Relaxed structures: Cmcm CsCuO(100) on P4/nmm NaMgAs(001)

2 cells of CsCuO(100) on 5 of NaMgAs(001), with [010] along [120]; the film is strained by −0.7% and −4.5% in the plane and +2.1% along its normal. The learned potential PET-MAD placed the film on the substrate, for up to three pairs of terminations. DFT then relaxed up to 6 Å on each side of the interface, with the rest of the substrate held and the rest of the film rigid, and the same atoms of each slab alone.

The interface (30 As, 32 Cs, 32 Cu, 30 Mg, 30 Na and 32 O atoms), relaxed in r2SCAN+rVV10:
186
Lattice="4.3654 8.7307 0 -8.7307 4.3654 0 0 0 57.6" pbc="T T F"
Na -4.372 2.186 7.274
Na -0.007 2.186 7.274
Na -4.372 6.552 7.274
Na -0.007 6.552 7.274
Na -4.372 10.917 7.274
As -6.559 4.369 8.194
As -2.193 4.369 8.194
As 2.172 4.369 8.194
As -2.193 8.734 8.194
As 2.172 8.734 8.194
Mg -2.192 2.184 9.753
Mg -4.378 4.365 9.752
Mg -0.012 4.365 9.752
Mg -6.558 6.549 9.753
Mg -2.192 6.549 9.753
Mg 2.173 6.549 9.753
Mg -4.378 8.73 9.752
Mg -0.012 8.73 9.752
Mg 4.353 8.73 9.752
Mg -2.192 10.915 9.753
As -0.008 2.185 11.282
As -4.373 6.55 11.282
As -0.008 6.55 11.282
As -4.373 10.916 11.282
As -0.008 10.916 11.282
Na -6.548 4.365 12.296
Na -2.183 4.365 12.296
Na 2.183 4.365 12.296
Na -2.183 8.731 12.296
Na 2.183 8.731 12.296
Na -4.365 2.183 14.205
Na 0 2.183 14.205
Na -4.365 6.548 14.205
Na 0 6.548 14.205
Na -4.365 10.913 14.205
As -6.548 4.365 15.25
As -2.183 4.365 15.25
As 2.183 4.365 15.25
As -2.183 8.731 15.25
As 2.183 8.731 15.25
Mg 0 0 16.793
Mg -2.183 2.183 16.793
Mg -4.365 4.365 16.793
Mg 0 4.365 16.793
Mg -6.548 6.548 16.793
Mg -2.183 6.548 16.793
Mg 2.183 6.548 16.793
Mg -4.365 8.731 16.793
Mg 0 8.731 16.793
Mg -2.183 10.913 16.793
As -4.365 2.183 18.335
As 0 2.183 18.335
As -4.365 6.548 18.335
As 0 6.548 18.335
As -4.365 10.913 18.335
Na -6.548 4.365 19.38
Na -2.183 4.365 19.38
Na 2.183 4.365 19.38
Na -2.183 8.731 19.38
Na 2.183 8.731 19.38
Na -4.365 2.183 21.289
Na 0 2.183 21.289
Na -4.365 6.548 21.289
Na 0 6.548 21.289
Na -4.365 10.913 21.289
As -2.198 4.354 22.304
As -6.538 8.743 22.303
As 2.181 8.732 22.335
As -6.517 4.306 22.358
As -2.217 8.791 22.357
Mg -2.175 2.194 23.816
Mg -0.002 4.366 23.816
Mg -2.205 6.543 23.803
Mg 2.171 6.538 23.815
Mg -6.529 6.554 23.803
Mg -4.356 4.333 23.924
Mg -8.681 4.355 23.851
Mg -0.053 8.742 23.851
Mg -4.379 8.764 23.92
Mg -2.184 10.914 24.057
As -4.367 6.55 25.348
As 0.016 2.191 25.364
As -0.021 6.541 25.364
As 0.075 10.862 25.498
As -4.444 10.965 25.496
Na 2.182 8.732 25.978
Na -1.977 4.114 26.519
Na 1.974 4.623 26.519
Na -6.422 5.185 26.689
Na -2.316 7.929 26.684
Cu -4.369 6.556 28.807
Cs -0.416 1.058 28.925
O -1.735 3.821 28.916
Cu -0.004 4.373 28.938
O 1.727 4.926 28.916
O -6.058 5.786 28.9
O -2.681 7.327 28.896
Cs 0.41 7.688 28.92
Cs -4.639 3.147 28.982
Cu -2.17 5.583 28.97
Cu -6.568 7.53 28.973
Cs -4.098 9.966 28.985
O -0.51 0.678 31.94
Cs -6.189 5.587 31.936
Cs -2.562 7.523 31.933
O 0.486 8.068 31.937
Cu 2.17 8.738 31.943
O -4.864 2.822 32.003
Cs -1.852 3.427 31.966
Cs 1.83 5.319 31.966
Cu -0.015 9.809 31.968
O -3.892 10.289 32.006
Cu -2.195 10.921 32.008
Cu -4.375 12.033 31.971
Cs -0.33 0.956 35.013
Cs -4.696 3.138 35.013
O -1.697 3.705 35.015
Cu -0.008 4.37 35.012
O 1.682 5.03 35.01
Cu -2.192 5.458 35.012
O -6.062 5.888 35.015
Cu -4.374 6.553 35.012
O -2.683 7.213 35.01
Cu -6.558 7.64 35.012
Cs 0.315 7.778 35.011
Cs -4.05 9.961 35.011
O -0.5 0.665 38.077
O -4.866 2.848 38.077
Cs -1.868 3.413 38.078
Cs 1.853 5.321 38.079
Cs -6.233 5.596 38.078
Cs -2.513 7.504 38.079
O 0.486 8.07 38.081
Cu 2.174 8.735 38.079
Cu -0.01 9.823 38.079
O -3.88 10.253 38.081
Cu -2.191 10.918 38.079
Cu -4.375 12.006 38.079
Cs -0.33 0.956 41.145
Cs -4.696 3.138 41.145
O -1.697 3.705 41.148
Cu -0.008 4.37 41.145
O 1.682 5.03 41.143
Cu -2.192 5.458 41.145
O -6.062 5.888 41.148
Cu -4.374 6.553 41.145
O -2.683 7.213 41.143
Cu -6.558 7.64 41.145
Cs 0.315 7.778 41.144
Cs -4.05 9.961 41.144
O -0.5 0.665 44.209
O -4.866 2.848 44.209
Cs -1.868 3.413 44.211
Cs 1.853 5.321 44.212
Cs -6.233 5.596 44.211
Cs -2.513 7.504 44.212
O 0.486 8.07 44.214
Cu 2.174 8.735 44.211
Cu -0.01 9.823 44.211
O -3.88 10.253 44.214
Cu -2.191 10.918 44.211
Cu -4.375 12.006 44.211
Cs -0.331 0.96 47.232
Cs -4.696 3.143 47.232
Cs 0.329 7.777 47.234
Cs -4.036 9.96 47.234
Cu -0.005 4.368 47.342
Cu -2.186 5.462 47.346
Cu -4.371 6.551 47.342
Cu -6.552 7.644 47.346
O -1.699 3.713 47.354
O 1.688 5.027 47.354
O -6.064 5.896 47.354
O -2.678 7.21 47.354
O -0.498 0.669 50.221
O -4.863 2.852 50.221
O 0.475 8.074 50.224
Cu 2.173 8.735 50.238
Cu -0.008 9.83 50.243
O -3.89 10.257 50.224
Cu -2.193 10.918 50.238
Cu -4.373 12.013 50.243
Cs -1.904 3.301 50.322
Cs 1.903 5.433 50.325
Cs -6.269 5.484 50.322
Cs -2.463 7.616 50.325

The strained slab of Cmcm CsCuO(100) alone (32 Cs, 32 Cu and 32 O atoms), relaxed in r2SCAN+rVV10:
96
Lattice="4.3654 8.7307 0 -8.7307 4.3654 0 0 0 34.56" pbc="T T F"
Cs -0.289 1.073 6.573
Cs -4.653 3.255 6.573
Cs 0.278 7.647 6.572
Cs -4.088 9.829 6.574
O -1.705 3.699 6.69
Cu -0.01 4.362 6.676
O 1.686 5.024 6.69
Cu -2.192 5.453 6.676
O -6.071 5.882 6.689
Cu -4.375 6.544 6.675
O -2.68 7.207 6.689
Cu -6.558 7.636 6.676
O -0.496 0.647 9.561
O -4.861 2.83 9.561
O 0.489 8.074 9.558
Cu 2.179 8.726 9.564
Cu -0.003 9.817 9.562
O -3.876 10.257 9.561
Cu -2.186 10.908 9.566
Cu -4.369 12 9.564
Cs -1.844 3.404 9.655
Cs 1.839 5.316 9.654
Cs -6.208 5.587 9.655
Cs -2.526 7.499 9.654
Cs -0.328 0.949 12.687
Cs -4.694 3.131 12.687
O -1.695 3.698 12.689
Cu -0.006 4.363 12.687
O 1.684 5.023 12.685
Cu -2.19 5.451 12.687
O -6.06 5.881 12.689
Cu -4.372 6.546 12.687
O -2.681 7.206 12.685
Cu -6.556 7.633 12.687
Cs 0.317 7.771 12.686
Cs -4.048 9.954 12.686
O -0.498 0.658 15.751
O -4.864 2.841 15.751
Cs -1.866 3.406 15.752
Cs 1.854 5.314 15.753
Cs -6.231 5.588 15.752
Cs -2.511 7.497 15.753
O 0.488 8.063 15.756
Cu 2.176 8.728 15.753
Cu -0.008 9.816 15.753
O -3.878 10.246 15.756
Cu -2.189 10.911 15.753
Cu -4.373 11.999 15.753
Cs -0.328 0.949 18.82
Cs -4.694 3.131 18.82
O -1.695 3.698 18.822
Cu -0.006 4.363 18.819
O 1.684 5.023 18.817
Cu -2.19 5.451 18.819
O -6.06 5.881 18.822
Cu -4.372 6.546 18.819
O -2.681 7.206 18.817
Cu -6.556 7.633 18.819
Cs 0.317 7.771 18.818
Cs -4.048 9.954 18.818
O -0.498 0.658 21.884
O -4.864 2.841 21.884
Cs -1.866 3.406 21.885
Cs 1.854 5.314 21.886
Cs -6.231 5.588 21.885
Cs -2.511 7.497 21.886
O 0.488 8.063 21.888
Cu 2.176 8.728 21.885
Cu -0.008 9.816 21.886
O -3.878 10.246 21.888
Cu -2.189 10.911 21.885
Cu -4.373 11.999 21.886
Cs -0.329 0.953 24.906
Cs -4.694 3.135 24.906
Cs 0.331 7.77 24.908
Cs -4.034 9.953 24.908
O -1.697 3.706 25.028
Cu -0.003 4.361 25.017
O 1.69 5.02 25.028
Cu -2.184 5.455 25.02
O -6.062 5.888 25.028
Cu -4.369 6.544 25.017
O -2.676 7.202 25.028
Cu -6.55 7.637 25.02
O -0.496 0.662 27.895
O -4.861 2.845 27.895
O 0.477 8.067 27.898
Cu 2.175 8.728 27.912
Cu -0.006 9.823 27.917
O -3.889 10.249 27.898
Cu -2.191 10.911 27.912
Cu -4.371 12.006 27.917
Cs -1.902 3.294 27.997
Cs 1.905 5.426 27.999
Cs -6.268 5.476 27.997
Cs -2.461 7.609 27.999
